Relaxed structures from a DFT study of the reaction O-ZnEt* + OH → O-Zn(OH)* + Et (ligand's substitution by a radical; following O-H* + ZnEt2 → O-ZnEt* + C2H6; the grafted Zn is bonded to one O and one OH of the surface) on hydroxylated wurtzite ZnO(0001), with 5.6 bridging OH per nm²

They can include metastable forms and reference structures, such as a clean host or a free molecule. Learned potentials proposed many of the starting structures, and made any amorphous part.

A slab (C2H17O55Zn49, net moment 1 μB), relaxed in r2SCAN+rVV10 with the first 54 atoms held:
123
Lattice="11.174 0 0 -5.587 9.677 0 0 0 30" pbc="T T F"
H 0.863 1.576 6
H 6.45 1.576 6
H 0.863 4.802 6
H 6.45 4.801 6
H 0.863 8.027 6
H 6.45 8.027 6
O 0.86 1.577 6.964
O 6.447 1.577 6.964
O 3.672 3.197 6.997
O 9.259 3.197 6.997
O 0.86 4.803 6.964
O 6.447 4.803 6.964
O -1.915 6.423 6.997
O 3.672 6.423 6.997
O 0.86 8.028 6.964
O 6.447 8.029 6.964
O -1.915 9.648 6.997
O 3.672 9.649 6.997
Zn 4.475 1.585 7.592
Zn 10.062 1.585 7.592
Zn 1.898 3.19 7.625
Zn 7.486 3.19 7.625
Zn -1.112 4.81 7.592
Zn 4.475 4.81 7.592
Zn -3.689 6.416 7.625
Zn 1.899 6.416 7.625
Zn -1.112 8.036 7.592
Zn 4.475 8.036 7.592
Zn -3.689 9.642 7.625
Zn 1.898 9.642 7.625
O 4.606 1.587 9.586
O 10.193 1.587 9.586
O 1.751 3.179 9.559
O 7.339 3.179 9.559
O -0.981 4.812 9.586
O 4.606 4.812 9.586
O 1.752 6.405 9.559
O 7.339 6.405 9.559
O -0.981 8.038 9.586
O 4.606 8.038 9.586
O -3.836 9.63 9.559
O 1.751 9.63 9.559
Zn 3.638 3.2 10.166
Zn 9.225 3.2 10.166
Zn -1.949 6.425 10.166
Zn 3.638 6.425 10.166
Zn -1.949 9.651 10.166
Zn 3.638 9.651 10.166
Zn 0.864 1.565 10.272
Zn 6.451 1.565 10.272
Zn 0.864 4.791 10.272
Zn 6.451 4.79 10.272
Zn 0.864 8.016 10.272
Zn 6.451 8.016 10.272
O 9.173 0 12.141
O 3.59 3.196 12.123
O 9.177 3.231 12.139
O -1.982 6.389 12.132
O 3.583 6.443 12.134
O -1.994 9.645 12.112
O 0.863 1.542 12.236
O 6.475 1.555 12.221
O 0.896 4.803 12.25
O 6.444 4.8 12.22
O 0.901 8.041 12.218
O 6.467 7.993 12.221
Zn -1.018 8.022 12.642
Zn 4.565 1.58 12.677
Zn 10.119 1.616 12.723
Zn 4.538 4.821 12.695
Zn 4.554 8.06 12.687
Zn -1.01 4.808 12.788
Zn 1.784 3.157 12.906
Zn 7.35 3.184 12.915
Zn 7.384 6.385 12.938
Zn -3.791 9.596 12.901
Zn 1.779 6.443 12.956
Zn 1.783 9.637 12.998
O -1.049 8.044 14.543
O 4.518 1.59 14.596
O 4.457 4.849 14.626
O 4.548 8.124 14.62
O 10.109 1.718 14.669
O -0.941 4.811 14.742
O 1.791 3.059 14.917
O 7.29 3.195 14.887
O 7.399 6.355 14.927
O -3.762 9.531 14.903
O 1.794 6.492 14.978
O 1.807 9.651 14.997
Zn 3.712 3.19 15.326
Zn 3.714 6.51 15.311
Zn -1.854 9.635 15.297
Zn 9.305 0.057 15.354
Zn 0.74 1.44 15.396
Zn 9.177 3.281 15.371
Zn 0.899 4.78 15.447
Zn -1.876 6.474 15.381
Zn 6.228 4.801 15.545
Zn 6.299 7.971 15.527
Zn 6.254 1.583 15.562
Zn 0.585 8.03 15.67
O 5.252 0.045 16.68
O 10.915 0.135 16.688
O 5.275 3.242 16.699
O 5.299 6.498 16.678
O -0.679 6.848 16.884
O -1.818 3.631 17.325
O 1.028 4.445 17.424
H 10.798 0.392 17.607
H 5.101 3.23 17.644
H 5.214 6.59 17.631
H -0.491 9.496 17.601
H 8.517 3.559 17.787
H 1.698 5.045 17.766
Zn -0.741 5.213 17.796
H -2.971 7.289 18.339
H 7.505 5.678 18.495
C -3.092 6.445 19.022
C -1.759 5.94 19.488
H -1.083 6.698 19.874
H -3.708 6.781 19.869
H -1.773 5.032 20.093

A slab (C2H17O55Zn49, net moment 1 μB), relaxed in r2SCAN+rVV10 with the first 54 atoms held:
123
Lattice="11.174 0 0 -5.587 9.677 0 0 0 30" pbc="T T F"
H 0.863 1.576 6
H 6.45 1.576 6
H 0.863 4.802 6
H 6.45 4.801 6
H 0.863 8.027 6
H 6.45 8.027 6
O 0.86 1.577 6.964
O 6.447 1.577 6.964
O 3.672 3.197 6.997
O 9.259 3.197 6.997
O 0.86 4.803 6.964
O 6.447 4.803 6.964
O -1.915 6.423 6.997
O 3.672 6.423 6.997
O 0.86 8.028 6.964
O 6.447 8.029 6.964
O -1.915 9.648 6.997
O 3.672 9.649 6.997
Zn 4.475 1.585 7.592
Zn 10.062 1.585 7.592
Zn 1.898 3.19 7.625
Zn 7.486 3.19 7.625
Zn -1.112 4.81 7.592
Zn 4.475 4.81 7.592
Zn -3.689 6.416 7.625
Zn 1.899 6.416 7.625
Zn -1.112 8.036 7.592
Zn 4.475 8.036 7.592
Zn -3.689 9.642 7.625
Zn 1.898 9.642 7.625
O 4.606 1.587 9.586
O 10.193 1.587 9.586
O 1.751 3.179 9.559
O 7.339 3.179 9.559
O -0.981 4.812 9.586
O 4.606 4.812 9.586
O 1.752 6.405 9.559
O 7.339 6.405 9.559
O -0.981 8.038 9.586
O 4.606 8.038 9.586
O -3.836 9.63 9.559
O 1.751 9.63 9.559
Zn 3.638 3.2 10.166
Zn 9.225 3.2 10.166
Zn -1.949 6.425 10.166
Zn 3.638 6.425 10.166
Zn -1.949 9.651 10.166
Zn 3.638 9.651 10.166
Zn 0.864 1.565 10.272
Zn 6.451 1.565 10.272
Zn 0.864 4.791 10.272
Zn 6.451 4.79 10.272
Zn 0.864 8.016 10.272
Zn 6.451 8.016 10.272
O 3.587 3.196 12.127
O 9.176 3.23 12.137
O -1.983 6.39 12.131
O 3.584 6.442 12.131
O -1.99 9.646 12.112
O 3.586 9.675 12.142
O 0.864 1.546 12.242
O 6.475 1.557 12.221
O 0.898 4.802 12.249
O 6.445 4.798 12.22
O 0.902 8.042 12.217
O 6.466 7.991 12.22
Zn -1.016 8.021 12.641
Zn 4.566 1.582 12.679
Zn 10.116 1.616 12.721
Zn 4.539 4.822 12.693
Zn 4.552 8.056 12.691
Zn -1.01 4.807 12.783
Zn 1.784 3.162 12.918
Zn 7.351 3.184 12.919
Zn 7.384 6.385 12.94
Zn -3.789 9.592 12.892
Zn 1.782 6.444 12.953
Zn 1.782 9.637 12.996
O -1.044 8.047 14.541
O 4.52 1.593 14.6
O 4.46 4.851 14.622
O 4.545 8.117 14.622
O 10.105 1.714 14.67
O -0.943 4.808 14.733
O 1.789 3.064 14.944
O 7.298 3.194 14.89
O 7.4 6.357 14.929
O -3.758 9.524 14.894
O 1.797 6.499 14.965
O 1.804 9.653 14.998
Zn 9.303 0.05 15.349
Zn 3.72 3.198 15.325
Zn 3.709 6.502 15.334
Zn -1.851 9.635 15.296
Zn 0.74 1.424 15.355
Zn 9.184 3.286 15.383
Zn -1.872 6.471 15.369
Zn 0.898 4.813 15.462
Zn 6.231 4.801 15.545
Zn 6.294 7.968 15.534
Zn 6.256 1.585 15.567
Zn 0.594 8.034 15.666
O 5.25 0.042 16.684
O 10.926 0.127 16.681
O 5.283 3.247 16.7
O 5.298 6.493 16.68
O -0.646 6.821 16.852
O -1.819 3.622 17.345
O 1.011 4.474 17.43
H 10.8 0.334 17.612
H 5.105 3.279 17.644
H 1.052 3.525 17.58
H 5.182 6.563 17.631
H -0.482 9.498 17.608
H 8.509 3.542 17.795
Zn -0.744 5.225 17.818
H -2.975 7.377 18.267
H 7.5 5.764 18.367
C -3.118 6.521 18.928
C -1.802 6.007 19.435
H -3.767 6.841 19.756
H -1.13 6.762 19.833
H -1.849 5.114 20.06

A slab (H12O55Zn49), relaxed in r2SCAN+rVV10 with the first 54 atoms held:
116
Lattice="11.174 0 0 -5.587 9.677 0 0 0 30" pbc="T T F"
H 0.863 1.576 6
H 6.45 1.576 6
H 0.863 4.802 6
H 6.45 4.801 6
H 0.863 8.027 6
H 6.45 8.027 6
O 0.86 1.577 6.964
O 6.447 1.577 6.964
O 3.672 3.197 6.997
O 9.259 3.197 6.997
O 0.86 4.803 6.964
O 6.447 4.803 6.964
O -1.915 6.423 6.997
O 3.672 6.423 6.997
O 0.86 8.028 6.964
O 6.447 8.029 6.964
O -1.915 9.648 6.997
O 3.672 9.649 6.997
Zn 4.475 1.585 7.592
Zn 10.062 1.585 7.592
Zn 1.898 3.19 7.625
Zn 7.486 3.19 7.625
Zn -1.112 4.81 7.592
Zn 4.475 4.81 7.592
Zn -3.689 6.416 7.625
Zn 1.899 6.416 7.625
Zn -1.112 8.036 7.592
Zn 4.475 8.036 7.592
Zn -3.689 9.642 7.625
Zn 1.898 9.642 7.625
O 4.606 1.587 9.586
O 10.193 1.587 9.586
O 1.751 3.179 9.559
O 7.339 3.179 9.559
O -0.981 4.812 9.586
O 4.606 4.812 9.586
O 1.752 6.405 9.559
O 7.339 6.405 9.559
O -0.981 8.038 9.586
O 4.606 8.038 9.586
O -3.836 9.63 9.559
O 1.751 9.63 9.559
Zn 3.638 3.2 10.166
Zn 9.225 3.2 10.166
Zn -1.949 6.425 10.166
Zn 3.638 6.425 10.166
Zn -1.949 9.651 10.166
Zn 3.638 9.651 10.166
Zn 0.864 1.565 10.272
Zn 6.451 1.565 10.272
Zn 0.864 4.791 10.272
Zn 6.451 4.79 10.272
Zn 0.864 8.016 10.272
Zn 6.451 8.016 10.272
O 3.561 3.194 12.142
O 9.153 3.185 12.116
O -1.991 6.406 12.124
O 3.614 6.434 12.123
O -1.986 9.635 12.121
O 3.59 9.664 12.141
O 6.454 1.558 12.225
O 0.897 4.808 12.24
O 6.459 4.804 12.222
O 0.893 8.049 12.218
O 6.481 8.002 12.223
O 0.877 1.574 12.255
Zn 4.548 1.583 12.694
Zn 10.126 1.604 12.728
Zn -1.037 4.784 12.674
Zn 4.552 4.803 12.694
Zn -1.018 8.017 12.682
Zn 4.568 8.054 12.689
Zn 7.344 3.181 12.929
Zn 1.806 6.449 12.903
Zn -3.789 9.61 12.903
Zn 1.767 3.192 12.975
Zn 7.386 6.392 12.962
Zn 1.785 9.647 12.984
O 4.469 1.577 14.621
O -1.03 4.71 14.589
O 4.492 4.806 14.622
O -1.032 7.987 14.602
O 4.579 8.097 14.62
O 10.116 1.669 14.671
O 7.279 3.17 14.897
O 1.87 6.506 14.892
O -3.755 9.566 14.906
O 7.433 6.366 14.956
O 1.811 9.657 14.985
O 1.715 3.196 15.072
Zn 9.314 0.015 15.345
Zn -1.812 6.352 15.336
Zn 3.762 6.469 15.302
Zn -1.848 9.592 15.305
Zn 0.736 1.462 15.414
Zn 3.683 3.197 15.355
Zn 9.167 3.225 15.393
Zn 0.736 4.954 15.405
Zn 6.226 1.568 15.567
Zn 6.253 4.783 15.572
Zn 0.674 8.004 15.625
Zn 6.319 7.981 15.552
O 10.938 0.088 16.687
O 5.246 3.183 16.71
O -0.223 6.278 16.658
O 5.329 6.446 16.674
O -0.304 9.598 16.69
O -1.614 3.661 17.264
H 10.851 0.228 17.634
H 5.224 6.466 17.629
H -0.438 9.556 17.641
H 5.127 3.179 17.663
H 9.164 3.128 17.959
Zn -0.842 5.315 18.095
O -1.137 5.058 19.857
H -0.791 5.756 20.417

A slab (H12O55Zn49), relaxed in r2SCAN+rVV10 with the first 54 atoms held:
116
Lattice="11.174 0 0 -5.587 9.677 0 0 0 30" pbc="T T F"
H 0.863 1.576 6
H 6.45 1.576 6
H 0.863 4.802 6
H 6.45 4.801 6
H 0.863 8.027 6
H 6.45 8.027 6
O 0.86 1.577 6.964
O 6.447 1.577 6.964
O 3.672 3.197 6.997
O 9.259 3.197 6.997
O 0.86 4.803 6.964
O 6.447 4.803 6.964
O -1.915 6.423 6.997
O 3.672 6.423 6.997
O 0.86 8.028 6.964
O 6.447 8.029 6.964
O -1.915 9.648 6.997
O 3.672 9.649 6.997
Zn 4.475 1.585 7.592
Zn 10.062 1.585 7.592
Zn 1.898 3.19 7.625
Zn 7.486 3.19 7.625
Zn -1.112 4.81 7.592
Zn 4.475 4.81 7.592
Zn -3.689 6.416 7.625
Zn 1.899 6.416 7.625
Zn -1.112 8.036 7.592
Zn 4.475 8.036 7.592
Zn -3.689 9.642 7.625
Zn 1.898 9.642 7.625
O 4.606 1.587 9.586
O 10.193 1.587 9.586
O 1.751 3.179 9.559
O 7.339 3.179 9.559
O -0.981 4.812 9.586
O 4.606 4.812 9.586
O 1.752 6.405 9.559
O 7.339 6.405 9.559
O -0.981 8.038 9.586
O 4.606 8.038 9.586
O -3.836 9.63 9.559
O 1.751 9.63 9.559
Zn 3.638 3.2 10.166
Zn 9.225 3.2 10.166
Zn -1.949 6.425 10.166
Zn 3.638 6.425 10.166
Zn -1.949 9.651 10.166
Zn 3.638 9.651 10.166
Zn 0.864 1.565 10.272
Zn 6.451 1.565 10.272
Zn 0.864 4.791 10.272
Zn 6.451 4.79 10.272
Zn 0.864 8.016 10.272
Zn 6.451 8.016 10.272
O 3.561 3.192 12.143
O 9.153 3.183 12.116
O -1.992 6.405 12.123
O 3.614 6.433 12.123
O -1.986 9.637 12.119
O 3.591 9.666 12.142
O 6.453 1.558 12.226
O 0.9 4.808 12.239
O 6.457 4.804 12.222
O 0.895 8.049 12.217
O 6.48 8.003 12.222
O 0.875 1.575 12.258
Zn 4.548 1.582 12.698
Zn 10.125 1.604 12.735
Zn -1.034 4.783 12.669
Zn 4.551 4.803 12.695
Zn -1.018 8.019 12.675
Zn 4.568 8.053 12.687
Zn 7.343 3.181 12.929
Zn 1.806 6.449 12.907
Zn -3.788 9.61 12.902
Zn 1.767 3.193 12.979
Zn 7.384 6.393 12.959
Zn 1.784 9.646 12.985
O 4.471 1.576 14.625
O -1.027 4.707 14.583
O 4.491 4.803 14.623
O -1.031 7.99 14.593
O 4.577 8.094 14.617
O 10.116 1.669 14.683
O 7.28 3.172 14.897
O 1.868 6.505 14.894
O -3.751 9.566 14.902
O 7.431 6.369 14.952
O 1.81 9.658 14.987
O 1.715 3.196 15.077
Zn 9.313 0.009 15.344
Zn -1.813 6.356 15.316
Zn 3.76 6.467 15.305
Zn -1.846 9.589 15.31
Zn 0.742 1.458 15.413
Zn 3.685 3.195 15.359
Zn 9.169 3.233 15.388
Zn 0.735 4.953 15.42
Zn 6.227 1.569 15.569
Zn 6.253 4.786 15.569
Zn 0.669 8.001 15.626
Zn 6.317 7.983 15.554
O -0.231 6.271 16.648
O 10.948 0.069 16.682
O 5.255 3.179 16.714
O 5.328 6.443 16.673
O -0.309 9.586 16.694
O -1.674 3.688 17.284
H 10.879 0.166 17.636
H 5.226 6.463 17.628
H -0.45 9.511 17.642
H 5.134 3.175 17.667
H 9.024 3.152 17.923
Zn -1.008 5.412 18.082
O -1.399 5.681 19.827
H -1.842 4.931 20.229

A slab (H12O55Zn49), relaxed in r2SCAN+rVV10 with the first 54 atoms held:
116
Lattice="11.174 0 0 -5.587 9.677 0 0 0 30" pbc="T T F"
H 0.863 1.576 6
H 6.45 1.576 6
H 0.863 4.802 6
H 6.45 4.801 6
H 0.863 8.027 6
H 6.45 8.027 6
O 0.86 1.577 6.964
O 6.447 1.577 6.964
O 3.672 3.197 6.997
O 9.259 3.197 6.997
O 0.86 4.803 6.964
O 6.447 4.803 6.964
O -1.915 6.423 6.997
O 3.672 6.423 6.997
O 0.86 8.028 6.964
O 6.447 8.029 6.964
O -1.915 9.648 6.997
O 3.672 9.649 6.997
Zn 4.475 1.585 7.592
Zn 10.062 1.585 7.592
Zn 1.898 3.19 7.625
Zn 7.486 3.19 7.625
Zn -1.112 4.81 7.592
Zn 4.475 4.81 7.592
Zn -3.689 6.416 7.625
Zn 1.899 6.416 7.625
Zn -1.112 8.036 7.592
Zn 4.475 8.036 7.592
Zn -3.689 9.642 7.625
Zn 1.898 9.642 7.625
O 4.606 1.587 9.586
O 10.193 1.587 9.586
O 1.751 3.179 9.559
O 7.339 3.179 9.559
O -0.981 4.812 9.586
O 4.606 4.812 9.586
O 1.752 6.405 9.559
O 7.339 6.405 9.559
O -0.981 8.038 9.586
O 4.606 8.038 9.586
O -3.836 9.63 9.559
O 1.751 9.63 9.559
Zn 3.638 3.2 10.166
Zn 9.225 3.2 10.166
Zn -1.949 6.425 10.166
Zn 3.638 6.425 10.166
Zn -1.949 9.651 10.166
Zn 3.638 9.651 10.166
Zn 0.864 1.565 10.272
Zn 6.451 1.565 10.272
Zn 0.864 4.791 10.272
Zn 6.451 4.79 10.272
Zn 0.864 8.016 10.272
Zn 6.451 8.016 10.272
O 3.561 3.193 12.142
O 9.153 3.183 12.116
O -1.992 6.406 12.123
O 3.614 6.433 12.123
O -1.986 9.637 12.12
O 3.591 9.666 12.142
O 6.454 1.558 12.226
O 0.899 4.808 12.239
O 6.458 4.804 12.222
O 0.894 8.049 12.217
O 6.48 8.003 12.222
O 0.876 1.575 12.257
Zn 4.548 1.583 12.697
Zn 10.125 1.604 12.734
Zn -1.035 4.784 12.669
Zn 4.551 4.803 12.695
Zn -1.017 8.019 12.678
Zn 4.568 8.053 12.688
Zn 7.343 3.18 12.929
Zn 1.806 6.449 12.905
Zn -3.788 9.61 12.901
Zn 1.767 3.193 12.977
Zn 7.385 6.393 12.961
Zn 1.784 9.646 12.986
O 4.471 1.577 14.625
O -1.028 4.708 14.584
O 4.492 4.804 14.622
O -1.031 7.988 14.596
O 4.578 8.095 14.617
O 10.117 1.67 14.681
O 7.28 3.171 14.898
O 1.869 6.505 14.893
O -3.751 9.566 14.903
O 7.431 6.368 14.954
O 1.811 9.658 14.987
O 1.716 3.196 15.076
Zn 9.313 0.011 15.344
Zn -1.813 6.353 15.322
Zn 3.761 6.468 15.303
Zn -1.846 9.59 15.308
Zn 0.742 1.459 15.412
Zn 3.686 3.196 15.358
Zn 9.169 3.232 15.389
Zn 0.736 4.953 15.413
Zn 6.228 1.567 15.569
Zn 6.252 4.784 15.571
Zn 0.669 8 15.629
Zn 6.318 7.983 15.555
O -0.23 6.271 16.647
O 10.947 0.073 16.683
O 5.254 3.182 16.713
O 5.328 6.445 16.673
O -0.306 9.589 16.692
O -1.663 3.684 17.282
H 10.874 0.177 17.636
H 5.22 6.468 17.628
H -0.445 9.522 17.641
H 5.132 3.182 17.667
H 9.044 3.145 17.925
Zn -0.943 5.382 18.093
O -1.222 5.58 19.867
H -1.639 4.813 20.265

A slab (H12O55Zn49), relaxed in r2SCAN+rVV10 with the first 54 atoms held:
116
Lattice="11.174 0 0 -5.587 9.677 0 0 0 30" pbc="T T F"
H 0.863 1.576 6
H 6.45 1.576 6
H 0.863 4.802 6
H 6.45 4.801 6
H 0.863 8.027 6
H 6.45 8.027 6
O 0.86 1.577 6.964
O 6.447 1.577 6.964
O 3.672 3.197 6.997
O 9.259 3.197 6.997
O 0.86 4.803 6.964
O 6.447 4.803 6.964
O -1.915 6.423 6.997
O 3.672 6.423 6.997
O 0.86 8.028 6.964
O 6.447 8.029 6.964
O -1.915 9.648 6.997
O 3.672 9.649 6.997
Zn 4.475 1.585 7.592
Zn 10.062 1.585 7.592
Zn 1.898 3.19 7.625
Zn 7.486 3.19 7.625
Zn -1.112 4.81 7.592
Zn 4.475 4.81 7.592
Zn -3.689 6.416 7.625
Zn 1.899 6.416 7.625
Zn -1.112 8.036 7.592
Zn 4.475 8.036 7.592
Zn -3.689 9.642 7.625
Zn 1.898 9.642 7.625
O 4.606 1.587 9.586
O 10.193 1.587 9.586
O 1.751 3.179 9.559
O 7.339 3.179 9.559
O -0.981 4.812 9.586
O 4.606 4.812 9.586
O 1.752 6.405 9.559
O 7.339 6.405 9.559
O -0.981 8.038 9.586
O 4.606 8.038 9.586
O -3.836 9.63 9.559
O 1.751 9.63 9.559
Zn 3.638 3.2 10.166
Zn 9.225 3.2 10.166
Zn -1.949 6.425 10.166
Zn 3.638 6.425 10.166
Zn -1.949 9.651 10.166
Zn 3.638 9.651 10.166
Zn 0.864 1.565 10.272
Zn 6.451 1.565 10.272
Zn 0.864 4.791 10.272
Zn 6.451 4.79 10.272
Zn 0.864 8.016 10.272
Zn 6.451 8.016 10.272
O 9.171 0.001 12.143
O 3.595 3.196 12.123
O 9.182 3.239 12.146
O -1.982 6.386 12.133
O 3.58 6.442 12.131
O -1.992 9.65 12.106
O 0.857 1.539 12.239
O 6.481 1.558 12.221
O 6.442 4.797 12.219
O 0.905 8.048 12.214
O 6.46 7.99 12.218
O 0.892 4.801 12.261
Zn -1.014 8.024 12.634
Zn 4.572 1.579 12.674
Zn 10.111 1.616 12.724
Zn 4.538 4.825 12.695
Zn 4.547 8.057 12.691
Zn -1.014 4.815 12.818
Zn 1.791 3.151 12.89
Zn 7.352 3.185 12.919
Zn 7.383 6.386 12.932
Zn -3.787 9.586 12.887
Zn 1.777 6.453 12.951
Zn 1.78 9.638 13.01
O -1.044 8.047 14.526
O 4.535 1.583 14.592
O 4.444 4.851 14.623
O 4.537 8.116 14.621
O 10.108 1.719 14.678
O -0.934 4.819 14.786
O 1.812 3.028 14.913
O 7.294 3.203 14.893
O 7.384 6.356 14.916
O -3.756 9.516 14.887
O 1.785 6.506 14.973
O 1.808 9.658 15.005
Zn 0.742 1.408 15.343
Zn 3.738 3.182 15.321
Zn 3.703 6.505 15.334
Zn -1.847 9.629 15.291
Zn 9.298 0.049 15.359
Zn 9.173 3.28 15.381
Zn 0.968 4.77 15.382
Zn -1.904 6.518 15.391
Zn 6.218 4.805 15.541
Zn 6.287 7.967 15.532
Zn 6.264 1.572 15.572
Zn 0.546 8.006 15.711
O 5.243 0.031 16.687
O 10.924 0.113 16.674
O 5.282 3.232 16.697
O 5.297 6.485 16.676
O -0.78 6.899 16.963
O -1.848 3.616 17.391
O 1.077 4.459 17.377
Zn -0.72 5.168 17.514
H 10.811 0.296 17.611
H 5.093 3.24 17.639
H 1.129 3.515 17.554
H 5.181 6.542 17.628
H -0.522 9.435 17.591
H 8.454 3.672 17.792
